Relaxed structures from a DFT study of the fcc Ir(111) / 12.1 Cl atoms per nm² / fcc Ir(111) junction

They can include metastable forms and reference structures, such as a clean host or a free molecule. Learned potentials proposed many of the starting structures, and made any amorphous part.

One of the parted halves (Cl3Ir44), relaxed in r2SCAN with the first 18 atoms held:
47
Lattice="8.1564 0 0 -4.0782 7.0637 0 0 0 39" pbc="T T F"
Ir 0 1.57 6.5
Ir 2.719 1.57 6.5
Ir 5.438 1.57 6.5
Ir -1.359 3.924 6.5
Ir 1.359 3.924 6.5
Ir 4.078 3.924 6.5
Ir -2.719 6.279 6.5
Ir 0 6.279 6.5
Ir 2.719 6.279 6.5
Ir 1.359 0.785 8.72
Ir 4.078 0.785 8.72
Ir 6.797 0.785 8.72
Ir 0 3.139 8.72
Ir 2.719 3.139 8.72
Ir 5.438 3.139 8.72
Ir -1.359 5.494 8.72
Ir 1.359 5.494 8.72
Ir 4.078 5.494 8.72
Ir 0 0.015 10.936
Ir 2.718 0 10.932
Ir 5.435 0.001 10.934
Ir -1.36 2.354 10.9
Ir 1.358 2.354 10.899
Ir 4.078 2.352 10.934
Ir -2.707 4.702 10.936
Ir -0.001 4.708 10.899
Ir 2.706 4.702 10.936
Ir 4.077 3.9 13.126
Ir -2.698 6.291 13.125
Ir 2.697 6.29 13.126
Ir -0.002 1.569 13.179
Ir 2.742 1.554 13.16
Ir 5.409 1.554 13.159
Ir -1.361 3.923 13.179
Ir 1.358 3.924 13.176
Ir -0.002 6.308 13.16
Ir 1.331 0.782 15.306
Ir 6.818 0.783 15.307
Ir -0.001 3.14 15.299
Ir 2.704 3.16 15.307
Ir 5.446 3.159 15.307
Ir -1.376 5.472 15.306
Ir 1.369 5.471 15.307
Ir 4.075 5.493 15.262
Cl 4.075 2.803 17.239
Cl -1.771 6.827 17.246
Cl 1.747 6.837 17.24

One of the parted halves (Cl4Ir46), relaxed in r2SCAN with the first 18 atoms held:
50
Lattice="8.1564 0 0 -4.0782 7.0637 0 0 0 39" pbc="T T F"
Ir -0.082 1.415 29.195
Ir 2.637 1.415 29.195
Ir 5.356 1.415 29.195
Ir -1.441 3.769 29.195
Ir 1.277 3.769 29.195
Ir 3.996 3.769 29.195
Ir -2.801 6.124 29.195
Ir -0.082 6.124 29.195
Ir 2.637 6.124 29.195
Ir 1.277 2.199 31.415
Ir 3.996 2.199 31.415
Ir 6.715 2.199 31.415
Ir -0.082 4.554 31.415
Ir 2.637 4.554 31.415
Ir 5.356 4.554 31.415
Ir -1.441 6.908 31.415
Ir 1.277 6.908 31.415
Ir 3.996 6.908 31.415
Cl 5.357 0.082 18.71
Cl 1.278 3.816 19.989
Ir 1.274 6.02 20.641
Cl 1.284 0.575 20.665
Cl 5.361 3.017 20.668
Ir 1.273 3.789 22.44
Ir 5.353 1.286 22.465
Ir -0.097 1.414 22.618
Ir 2.642 1.414 22.616
Ir -1.436 3.757 22.595
Ir 3.981 3.757 22.596
Ir -2.805 6.094 22.631
Ir -0.18 6.111 22.612
Ir 2.727 6.11 22.612
Ir -0.084 4.542 24.724
Ir 2.635 4.542 24.725
Ir 1.274 2.211 24.776
Ir 3.989 2.182 24.754
Ir 6.717 2.182 24.755
Ir 5.352 4.555 24.77
Ir -1.447 6.909 24.809
Ir 1.275 6.93 24.763
Ir 3.997 6.912 24.81
Ir 1.277 0.647 27.03
Ir 3.995 0.631 26.979
Ir 6.715 0.628 26.98
Ir -0.084 2.991 26.979
Ir 2.639 2.988 26.979
Ir 5.355 2.981 27.012
Ir -1.442 5.333 26.98
Ir 1.277 5.338 27.004
Ir 3.996 5.334 26.98
